Relaxed structures from a DFT study of interstitial H in a stack of orthorhombic Hf0.5Zr0.5O2 between TiN(111) electrodes with 5.6 more O per nm²

They can include metastable forms and reference structures, such as a clean host or a free molecule. Learned potentials proposed many of the starting structures, and made any amorphous part.

A periodic cell (HHf36N60O162Ti80Zr36), relaxed in r2SCAN:
375
Lattice="15.1531 0 0 0 10.5307 0 -0.4786 1.3889 25.1728" pbc="T T T"
Ti 1.725 2.5 0.023
Ti 7.706 2.515 0.009
Ti 4.667 2.564 0.011
Ti 9.188 5.092 0.028
Ti 12.294 5.241 0.015
Ti 1.692 7.778 0.034
Ti 4.653 7.842 0.003
Ti 10.74 7.814 0.013
Ti 9.196 10.35 0.03
Ti 3.171 10.371 0.039
Ti 3.211 5.125 0.065
N 13.778 0.84 1.049
N 12.256 3.455 0.999
N 1.666 0.774 1.123
N 4.686 0.787 1.113
N 7.702 0.776 1.121
N 10.722 0.773 1.091
N 0.183 3.438 1.072
N 6.196 3.43 1.104
N 1.651 6.03 1.112
N 7.706 6.04 1.118
N 10.752 6.016 1.069
N 4.69 6.07 1.139
N 13.784 6.085 1.113
N 9.227 8.642 1.142
N 0.134 8.704 1.068
N 6.202 8.699 1.101
N 12.276 8.721 1.075
N 3.192 3.402 1.163
N 9.191 3.377 1.158
N 3.173 8.664 1.157
Ti 12.282 1.691 2.246
Ti 13.791 4.319 2.245
Ti 0.119 1.666 2.274
Ti 3.162 1.664 2.3
Ti 6.198 1.671 2.296
Ti 9.23 1.654 2.295
Ti 1.664 4.293 2.286
Ti 4.701 4.28 2.333
Ti 7.694 4.272 2.324
Ti 10.728 4.274 2.266
Ti 0.117 6.939 2.29
Ti 3.189 6.946 2.32
Ti 6.199 6.94 2.275
Ti 9.239 6.932 2.295
Ti 12.279 6.951 2.29
Ti 1.668 9.568 2.289
Ti 4.679 9.552 2.314
Ti 7.718 9.55 2.316
Ti 10.735 9.56 2.279
Ti 13.778 9.602 2.258
N 10.747 2.545 3.525
N 1.65 2.551 3.533
N 13.778 2.563 3.505
N 6.199 5.085 3.534
N 0.136 5.189 3.522
N 12.263 5.188 3.509
N 1.639 7.814 3.531
N 4.633 7.842 3.531
N 7.781 7.829 3.523
N 10.76 7.809 3.535
N 13.779 7.828 3.519
N 3.169 10.448 3.55
N 9.227 10.43 3.549
N 0.133 10.458 3.521
N 12.268 10.465 3.504
N 4.689 2.524 3.563
N 7.714 2.515 3.569
N 3.185 5.184 3.561
N 9.211 5.167 3.557
N 6.199 10.409 3.564
H 6.212 6.919 4.454
Ti 12.273 3.442 4.749
Ti 7.698 0.745 4.815
Ti 1.637 0.808 4.775
Ti 4.696 0.77 4.809
Ti 10.746 0.795 4.77
Ti 13.777 0.798 4.77
Ti 0.132 3.44 4.763
Ti 3.174 3.426 4.804
Ti 6.208 3.371 4.838
Ti 9.226 3.423 4.805
Ti 7.669 6.049 4.812
Ti 1.65 6.069 4.786
Ti 4.732 6.06 4.807
Ti 10.732 6.05 4.781
Ti 13.78 6.054 4.783
Ti 6.209 8.621 4.816
Ti 0.128 8.706 4.766
Ti 3.151 8.694 4.8
Ti 9.242 8.682 4.798
Ti 12.279 8.708 4.756
N 12.269 1.699 5.942
N 1.647 4.323 5.943
N 10.741 4.327 5.934
N 12.272 6.96 5.949
N 1.645 9.596 5.948
N 10.751 9.599 5.929
N 6.191 1.606 6.029
N 9.248 1.647 5.974
N 0.139 1.678 5.972
N 3.161 1.693 5.952
N 7.723 4.244 6.037
N 4.67 4.284 5.995
N 13.763 4.321 5.963
N 0.138 6.941 5.969
N 9.238 6.911 5.984
N 3.174 6.955 5.964
N 4.675 9.547 5.985
N 7.72 9.512 6.032
N 13.77 9.59 5.958
N 6.168 6.841 6.373
Ti 1.683 2.587 7.044
Ti 10.776 2.603 7.031
Ti 13.778 2.585 7.047
Ti 12.199 5.2 7.028
Ti 10.784 7.875 7.038
Ti 12.214 10.47 7.023
Ti 7.722 2.424 7.116
Ti 4.659 2.532 7.106
Ti 6.199 5.009 7.145
Ti 0.148 5.178 7.061
Ti 3.132 5.211 7.054
Ti 9.249 5.179 7.094
Ti 7.754 7.758 7.118
Ti 1.666 7.85 7.05
Ti 4.609 7.857 7.097
Ti 13.784 7.852 7.051
Ti 0.147 10.444 7.06
Ti 6.193 10.37 7.113
Ti 9.264 10.448 7.087
Ti 3.142 10.495 7.051
O 1.62 0.861 8.327
O 10.758 0.864 8.265
O 3.153 3.482 8.292
O 12.297 3.493 8.328
O 1.617 6.12 8.329
O 10.749 6.146 8.282
O 3.152 8.762 8.299
O 12.31 8.774 8.304
O 4.559 0.629 8.537
O 7.553 0.632 8.534
O 13.972 0.81 8.523
O 6.337 3.231 8.529
O 9.36 3.256 8.529
O -0.029 3.436 8.524
O 13.98 6.073 8.533
O 9.367 8.52 8.524
O -0.029 8.705 8.534
O 7.56 5.838 8.559
O 4.525 5.856 8.588
O 6.405 8.54 8.589
Hf 0.475 1.779 9.786
Hf 13.465 4.417 9.776
Hf 0.47 7.036 9.791
Hf 13.465 9.677 9.769
Hf 5.877 1.552 9.893
Hf 8.054 4.184 9.892
Hf 5.875 6.795 9.89
Hf 8.011 9.446 9.865
Hf 10.619 1.946 9.996
Hf 3.318 4.581 10.023
Hf 10.584 7.193 10.028
Hf 3.314 9.842 10.031
O 12.086 5.788 10.612
O 12.094 11.078 10.622
O 1.845 3.172 10.657
O 9.26 5.734 10.734
O 1.842 8.44 10.658
O 4.608 3.128 10.789
O 4.615 8.4 10.785
O 12.018 8.523 10.817
O 9.319 11.061 10.751
O 1.916 0.629 10.868
O 7.228 2.578 10.939
O 12.025 3.253 10.853
O 6.661 5.178 10.92
O 1.914 5.891 10.866
O 7.212 7.822 10.968
O 6.718 10.49 10.965
O 14.515 3.186 11.134
O 14.505 8.443 11.145
O 14.58 11.073 11.133
O 14.573 5.819 11.158
O 9.435 8.623 11.198
O 4.453 0.662 11.263
O 9.495 3.288 11.265
O 4.444 5.935 11.285
Zr 13.051 1.907 12.14
Zr 3.078 2.109 12.095
Zr 10.868 4.689 12.09
Zr 3.083 7.376 12.096
Zr 10.858 10.008 12.055
Zr 0.906 4.548 12.175
Zr 13.044 7.199 12.156
Zr 0.905 9.816 12.169
O 10.675 6.807 12.271
Zr 8.446 1.674 12.411
Zr 5.468 4.327 12.434
Zr 8.464 7.006 12.427
Zr 5.465 9.604 12.445
O 1.654 3.057 13.443
O 11.832 3.192 13.401
O 12.412 5.63 13.373
O 2.129 5.846 13.437
O 7.083 5.76 13.427
O 1.653 8.331 13.447
O 11.911 8.533 13.415
O 12.302 10.975 13.412
O 2.113 11.102 13.446
O 6.876 3.113 13.459
O 6.899 8.388 13.454
O 7.034 11.015 13.467
O 4.319 2.656 13.703
O 4.335 7.927 13.7
O 9.613 10.527 13.666
O 9.664 5.198 13.766
O 14.201 2.432 13.882
O -0.184 5.053 13.937
O 14.206 7.692 13.88
O -0.233 10.348 13.886
O 9.219 2.565 14.076
O 4.715 5.234 14.107
O 9.214 7.861 14.129
O 4.688 10.505 14.11
Hf 10.914 1.593 14.607
Hf 10.942 6.864 14.564
Hf 0.722 1.557 14.707
Hf 5.825 1.627 14.742
Hf 3.028 4.233 14.661
Hf 8.105 4.238 14.722
Hf 13.262 4.176 14.665
Hf 0.727 6.823 14.703
Hf 5.852 6.885 14.73
Hf 3.018 9.495 14.672
Hf 8.102 9.53 14.735
Hf 13.255 9.485 14.685
O 12.201 5.599 15.847
O 11.86 2.954 15.899
O 11.851 8.225 15.895
O 12.196 10.855 15.919
O 1.751 2.946 15.962
O 6.789 2.993 16.006
O 2.103 5.583 15.973
O 7.139 5.622 15.973
O 1.756 8.208 15.97
O 6.8 8.262 16.002
O 2.086 10.845 15.983
O 7.13 10.897 15.992
O 9.839 6.346 16.334
O 9.819 1.063 16.362
O 4.122 3.7 16.406
O 14.252 8.949 16.436
O 4.122 8.967 16.408
O -0.297 1.029 16.451
O 4.781 1.117 16.516
O 9.15 3.728 16.465
O 14.231 3.678 16.455
O -0.28 6.304 16.452
O 4.794 6.389 16.497
O 9.145 9.022 16.49
Zr 8.199 1.946 17.247
Zr 13.199 1.924 17.212
Zr 10.836 4.591 17.151
Zr 8.229 7.202 17.245
Zr 13.211 7.208 17.18
Zr 10.822 9.846 17.216
Zr 3.115 1.954 17.286
Zr 0.731 4.564 17.261
Zr 5.751 4.587 17.271
Zr 3.127 7.213 17.275
Zr 0.726 9.832 17.294
Zr 5.754 9.846 17.269
O 12.196 5.852 18.41
O 11.828 3.218 18.456
O 7.137 5.904 18.528
O 11.854 8.482 18.46
O 12.187 11.124 18.52
O 7.143 11.156 18.535
O 1.759 3.261 18.574
O 6.813 3.274 18.579
O 2.084 5.885 18.564
O 1.777 8.525 18.582
O 6.798 8.532 18.588
O 2.072 11.164 18.582
O 14.254 2.53 18.93
O 9.782 5.199 18.858
O 14.254 7.839 18.924
O 9.199 2.547 18.976
O 4.151 2.589 19.02
O -0.314 5.191 18.971
O 4.715 5.204 18.991
O 9.214 7.828 18.961
O 4.163 7.852 19.01
O -0.308 10.447 19.024
O 9.795 10.45 18.954
O 4.722 10.471 18.995
Hf 13.159 4.267 19.692
Hf 10.896 6.899 19.714
Hf 0.7 1.669 19.819
Hf 5.817 1.669 19.773
Hf 10.846 1.658 19.764
Hf 3.09 4.295 19.841
Hf 8.212 4.306 19.789
Hf 0.695 6.922 19.771
Hf 5.82 6.93 19.78
Hf 3.129 9.548 19.841
Hf 8.177 9.541 19.802
Hf 13.166 9.52 19.756
O 12.168 5.595 20.924
O 11.841 2.972 21.03
O 11.816 8.247 21.019
O 7.1 5.573 21.075
O 7.107 10.849 21.076
O 12.197 10.922 21.124
O 1.7 2.976 21.165
O 6.763 2.978 21.182
O 2.066 5.621 21.163
O 1.681 8.248 21.177
O 6.8 8.21 21.205
O 2.118 10.87 21.169
O 14.21 3.63 21.335
O 9.7 6.235 21.268
O 9.228 3.612 21.432
O -0.353 6.339 21.405
O 4.723 6.282 21.409
O 14.16 8.96 21.418
O 9.728 11.512 21.386
O 4.749 11.555 21.42
O 4.12 3.64 21.541
O 4.13 8.874 21.546
O 9.215 8.874 21.468
O -0.313 11.542 21.515
Zr 8.195 1.92 22.233
Zr 10.817 9.81 22.219
Zr 3.149 1.92 22.263
Zr 13.27 2.055 22.334
Zr 10.842 4.67 22.286
Zr 3.128 7.106 22.31
Zr 8.223 7.081 22.283
Zr 0.599 9.794 22.261
Zr 0.456 4.69 22.36
Zr 5.688 4.677 22.39
Zr 5.689 9.917 22.391
Zr 13.259 7.245 22.51
O 11.695 6.256 23.305
O 14.051 5.466 23.606
O 11.832 3.185 23.723
O 7.009 5.821 23.749
O 11.847 8.772 23.709
O -0.302 3.006 23.814
O 9.543 5.307 23.775
O -0.268 8.383 23.805
O 7.17 11.003 23.768
O 5.713 3.184 23.9
O 1.441 5.693 23.907
O 4.21 5.703 23.851
O 5.709 8.466 23.921
O 1.212 10.9 23.923
O 10.216 10.889 23.948
O 4.21 10.951 23.851
O 13.311 11.149 23.875
O 8.651 2.846 23.985
O 2.72 2.967 23.97
O 8.714 8.182 23.972
O 2.706 8.267 23.964
Ti 13.383 3.988 25.078
Ti -0.357 6.614 25.1
Ti 13.3 9.205 25.1
Ti -0.308 11.879 25.139
Ti 11.771 11.869 25.143
Ti 10.171 3.907 25.16
Ti 5.68 6.584 25.166
Ti 7.258 9.187 25.17
Ti 5.711 11.84 25.152

A periodic cell (HHf36N60O162Ti80Zr36), relaxed in r2SCAN:
375
Lattice="15.1531 0 0 0 10.5307 0 -0.4786 1.3889 25.1728" pbc="T T T"
Ti 1.729 2.494 0.023
Ti 7.693 2.518 0.008
Ti 4.674 2.563 0.014
Ti 9.185 5.092 0.025
Ti 12.3 5.233 0.014
Ti 1.703 7.779 0.037
Ti 4.655 7.836 0.01
Ti 7.738 7.799 0
Ti 10.725 7.807 0.012
Ti 9.191 10.342 0.031
Ti 3.17 10.369 0.043
Ti 3.212 5.126 0.066
N 13.783 0.834 1.049
N 12.254 3.455 0.998
N 1.67 0.771 1.128
N 4.686 0.785 1.116
N 7.699 0.773 1.124
N 10.719 0.767 1.094
N 0.192 3.439 1.063
N 6.194 3.432 1.111
N 1.653 6.031 1.111
N 7.701 6.042 1.116
N 10.752 6.011 1.066
N 4.692 6.072 1.139
N 13.786 6.081 1.119
N 0.135 8.7 1.064
N 6.201 8.693 1.103
N 12.278 8.712 1.065
N 3.195 3.4 1.164
N 9.187 3.374 1.15
N 9.223 8.638 1.152
N 3.183 8.662 1.168
Ti 12.287 1.691 2.218
Ti 13.8 4.318 2.246
Ti 0.131 1.662 2.279
Ti 3.168 1.66 2.304
Ti 6.196 1.671 2.302
Ti 9.221 1.652 2.297
Ti 1.667 4.297 2.289
Ti 4.704 4.292 2.328
Ti 7.695 4.278 2.319
Ti 10.72 4.277 2.275
Ti 0.123 6.937 2.294
Ti 3.194 6.938 2.321
Ti 6.195 6.934 2.301
Ti 9.231 6.922 2.295
Ti 12.277 6.946 2.282
Ti 7.711 9.543 2.314
Ti 10.735 9.546 2.281
Ti 1.671 9.566 2.289
Ti 4.69 9.552 2.318
Ti 13.778 9.59 2.263
N 1.657 2.549 3.533
N 10.679 2.578 3.489
N 13.85 2.602 3.461
N 0.143 5.192 3.524
N 9.219 5.16 3.549
N 12.265 5.168 3.517
N 1.645 7.816 3.533
N 10.752 7.796 3.532
N 13.782 7.818 3.518
N 12.267 10.376 3.463
N 0.124 10.459 3.532
N 4.692 2.532 3.564
N 7.707 2.523 3.568
N 3.176 5.18 3.555
N 6.197 5.16 3.567
N 4.694 7.804 3.572
N 7.717 7.788 3.565
N 3.176 10.443 3.554
N 6.2 10.422 3.56
N 9.232 10.426 3.558
H 12.263 1.674 4.337
Ti 12.281 3.385 4.745
Ti 1.639 0.809 4.787
Ti 4.698 0.777 4.809
Ti 7.699 0.761 4.812
Ti 10.773 0.808 4.76
Ti 13.73 0.823 4.759
Ti 0.142 3.441 4.767
Ti 3.171 3.424 4.798
Ti 6.21 3.38 4.836
Ti 9.23 3.423 4.804
Ti 4.7 6.046 4.809
Ti 7.697 6.029 4.808
Ti 10.738 6.042 4.777
Ti 13.78 6.047 4.784
Ti 1.647 6.075 4.786
Ti 6.213 8.644 4.833
Ti 0.128 8.703 4.774
Ti 3.162 8.691 4.798
Ti 9.241 8.678 4.8
Ti 12.285 8.686 4.762
N 3.174 1.693 5.949
N 10.755 4.317 5.94
N 10.74 9.591 5.921
N 6.189 1.617 6.026
N 9.248 1.643 5.97
N 0.138 1.674 5.982
N 7.718 4.243 6.041
N 1.651 4.324 5.95
N 4.676 4.28 5.993
N 13.766 4.321 5.964
N 0.146 6.947 5.97
N 6.191 6.882 6.026
N 9.245 6.909 5.971
N 3.169 6.964 5.961
N 12.267 6.951 5.953
N 4.673 9.546 5.99
N 7.721 9.503 6.039
N 1.649 9.593 5.952
N 13.765 9.598 5.972
N 12.302 1.689 6.241
Ti 10.736 2.597 7.047
Ti 3.144 5.224 7.047
Ti 12.203 5.202 7.03
Ti 10.773 7.863 7.037
Ti 12.17 10.414 7.032
Ti 3.145 10.496 7.049
Ti 7.722 2.429 7.112
Ti 4.658 2.544 7.095
Ti 1.705 2.581 7.053
Ti 13.826 2.624 7.066
Ti 6.192 5.113 7.102
Ti 0.157 5.198 7.065
Ti 9.244 5.185 7.094
Ti 7.731 7.692 7.112
Ti 4.664 7.816 7.092
Ti 13.785 7.834 7.061
Ti 1.678 7.852 7.053
Ti 0.153 10.443 7.069
Ti 6.191 10.374 7.103
Ti 9.246 10.441 7.089
O 10.702 0.832 8.298
O 1.647 0.854 8.34
O 3.17 3.497 8.289
O 12.318 3.536 8.346
O 1.638 6.121 8.339
O 10.743 6.14 8.282
O 3.169 8.763 8.287
O 12.315 8.76 8.325
O 4.566 0.635 8.531
O 7.552 0.63 8.528
O 6.352 3.242 8.527
O 9.363 3.261 8.532
O -0.016 3.441 8.542
O 4.56 5.903 8.527
O 7.548 5.886 8.516
O 13.994 6.077 8.548
O 6.362 8.519 8.533
O 9.356 8.516 8.513
O -0.023 8.701 8.538
O 14.038 0.814 8.586
Hf 0.472 1.769 9.795
Hf 13.466 4.425 9.797
Hf 0.47 7.038 9.794
Hf 13.476 9.678 9.786
Hf 5.871 1.558 9.891
Hf 8.035 4.189 9.871
Hf 5.857 6.821 9.888
Hf 8.021 9.46 9.853
Hf 10.611 1.94 10.011
Hf 3.303 4.585 10.022
Hf 10.587 7.197 10.023
Hf 3.307 9.85 10.018
O 12.084 5.793 10.617
O 12.094 11.077 10.625
O 1.85 3.185 10.659
O 9.251 5.741 10.717
O 1.845 8.448 10.657
O 4.604 3.136 10.781
O 4.612 8.411 10.785
O 12.02 8.524 10.83
O 9.301 11.06 10.764
O 1.913 0.632 10.877
O 7.218 2.59 10.941
O 12.024 3.253 10.861
O 6.654 5.196 10.9
O 1.906 5.897 10.875
O 7.221 7.834 10.936
O 6.7 10.485 10.944
O 14.518 3.187 11.145
O 14.571 5.827 11.174
O 14.511 8.446 11.153
O 9.439 8.63 11.187
O 14.578 11.076 11.171
O 4.444 0.67 11.259
O 9.482 3.295 11.26
O 4.432 5.943 11.259
Zr 13.051 1.91 12.147
Zr 3.077 2.117 12.095
Zr 10.859 4.691 12.09
Zr 3.079 7.385 12.098
Zr 10.856 10.008 12.059
Zr 0.901 4.554 12.181
Zr 13.043 7.202 12.162
Zr 0.906 9.821 12.18
O 10.661 6.808 12.269
Zr 8.44 1.687 12.415
Zr 5.47 4.333 12.421
Zr 8.458 7.013 12.411
Zr 5.456 9.617 12.443
O 1.653 3.063 13.445
O 11.825 3.195 13.405
O 12.404 5.635 13.374
O 7.083 5.765 13.416
O 2.127 5.851 13.441
O 6.895 8.392 13.435
O 11.903 8.534 13.421
O 12.299 10.977 13.417
O 6.873 3.121 13.458
O 1.651 8.333 13.451
O 7.026 11.021 13.456
O 2.113 11.109 13.451
O 4.319 2.662 13.7
O 4.334 7.934 13.698
O 9.61 10.534 13.669
O 9.666 5.197 13.77
O 14.197 2.436 13.889
O -0.188 5.057 13.941
O 14.202 7.696 13.886
O -0.23 10.348 13.903
O 9.215 2.568 14.08
O 4.714 5.241 14.093
O 9.205 7.862 14.121
O 4.685 10.512 14.114
Hf 10.911 1.597 14.612
Hf 10.934 6.867 14.564
Hf 0.72 1.563 14.712
Hf 5.822 1.634 14.742
Hf 3.029 4.239 14.659
Hf 8.103 4.245 14.721
Hf 13.256 4.181 14.668
Hf 0.724 6.826 14.707
Hf 5.851 6.889 14.721
Hf 3.016 9.5 14.676
Hf 8.096 9.532 14.726
Hf 13.251 9.486 14.69
O 12.196 5.604 15.849
O 11.856 2.959 15.902
O 11.846 8.228 15.898
O 12.193 10.859 15.922
O 1.75 2.952 15.963
O 6.787 3 16.005
O 2.101 5.587 15.974
O 7.136 5.63 15.967
O 1.753 8.213 15.972
O 6.795 8.27 15.991
O 2.085 10.851 15.987
O 7.13 10.903 15.985
O 9.834 6.351 16.335
O 9.819 1.07 16.368
O 4.122 3.704 16.401
O 4.119 8.973 16.411
O 14.247 8.954 16.442
O -0.297 1.036 16.457
O 4.781 1.124 16.516
O 9.146 3.735 16.467
O 14.227 3.683 16.457
O -0.282 6.309 16.455
O 4.79 6.393 16.488
O 9.14 9.028 16.483
Zr 13.196 1.929 17.215
Zr 8.196 1.951 17.246
Zr 10.833 4.595 17.153
Zr 8.223 7.21 17.24
Zr 13.207 7.212 17.18
Zr 10.818 9.849 17.217
Zr 3.112 1.959 17.286
Zr 0.728 4.568 17.261
Zr 5.75 4.593 17.268
Zr 3.126 7.216 17.275
Zr 0.724 9.837 17.296
Zr 5.752 9.853 17.265
O 12.193 5.856 18.41
O 11.825 3.222 18.456
O 7.135 5.908 18.523
O 11.85 8.485 18.46
O 12.184 11.127 18.521
O 7.14 11.16 18.533
O 1.757 3.265 18.574
O 6.809 3.278 18.578
O 2.081 5.889 18.564
O 1.775 8.53 18.583
O 6.796 8.536 18.582
O 2.071 11.168 18.583
O 14.251 2.533 18.933
O 9.78 5.201 18.86
O 14.251 7.841 18.926
O 4.149 2.593 19.02
O 9.196 2.551 18.976
O -0.316 5.194 18.972
O 4.712 5.209 18.986
O 9.211 7.832 18.957
O 4.161 7.854 19.009
O -0.31 10.45 19.027
O 4.721 10.475 18.994
O 9.791 10.453 18.955
Hf 13.157 4.27 19.693
Hf 10.892 6.903 19.714
Hf 0.698 1.672 19.82
Hf 5.814 1.671 19.773
Hf 10.844 1.661 19.765
Hf 3.087 4.299 19.841
Hf 8.21 4.309 19.789
Hf 0.692 6.926 19.771
Hf 5.817 6.933 19.778
Hf 8.172 9.545 19.8
Hf 13.163 9.523 19.756
Hf 3.127 9.552 19.841
O 12.163 5.597 20.922
O 11.839 2.975 21.03
O 11.812 8.25 21.017
O 7.096 5.575 21.072
O 7.104 10.851 21.077
O 12.194 10.925 21.125
O 1.699 2.978 21.166
O 6.761 2.98 21.181
O 2.064 5.624 21.163
O 6.798 8.212 21.201
O 1.68 8.251 21.177
O 2.117 10.872 21.169
O 14.208 3.633 21.336
O 9.695 6.237 21.268
O 9.225 3.614 21.432
O -0.355 6.342 21.405
O 4.721 6.283 21.407
O 14.157 8.963 21.419
O 9.725 11.515 21.386
O 4.745 11.557 21.421
O 4.118 3.642 21.54
O 4.129 8.876 21.545
O 9.212 8.876 21.465
O -0.313 11.544 21.516
Zr 8.193 1.923 22.235
Zr 10.815 9.812 22.219
Zr 3.146 1.921 22.264
Zr 13.268 2.056 22.334
Zr 10.84 4.671 22.286
Zr 3.127 7.109 22.309
Zr 8.219 7.085 22.279
Zr 0.597 9.795 22.261
Zr 0.455 4.694 22.36
Zr 5.686 4.678 22.389
Zr 5.686 9.92 22.395
Zr 13.255 7.248 22.511
O 11.691 6.258 23.302
O 14.048 5.469 23.605
O 11.832 3.184 23.721
O 7.009 5.819 23.748
O 11.847 8.778 23.704
O -0.297 3.008 23.812
O 9.545 5.304 23.777
O -0.257 8.387 23.803
O 7.168 10.999 23.773
O 5.71 3.179 23.896
O 1.442 5.691 23.909
O 4.212 5.7 23.852
O 5.707 8.465 23.922
O 1.218 10.9 23.924
O 4.215 10.947 23.856
O 10.212 10.888 23.949
O 13.312 11.155 23.874
O 8.647 2.844 23.988
O 2.724 2.964 23.974
O 8.712 8.184 23.968
O 2.709 8.267 23.964
Ti 13.387 3.987 25.075
Ti -0.36 6.621 25.095
Ti 13.304 9.184 25.096
Ti -0.302 11.881 25.137
Ti 11.769 11.866 25.143
Ti 10.169 3.901 25.159
Ti 5.68 6.584 25.167
Ti 5.712 11.847 25.155
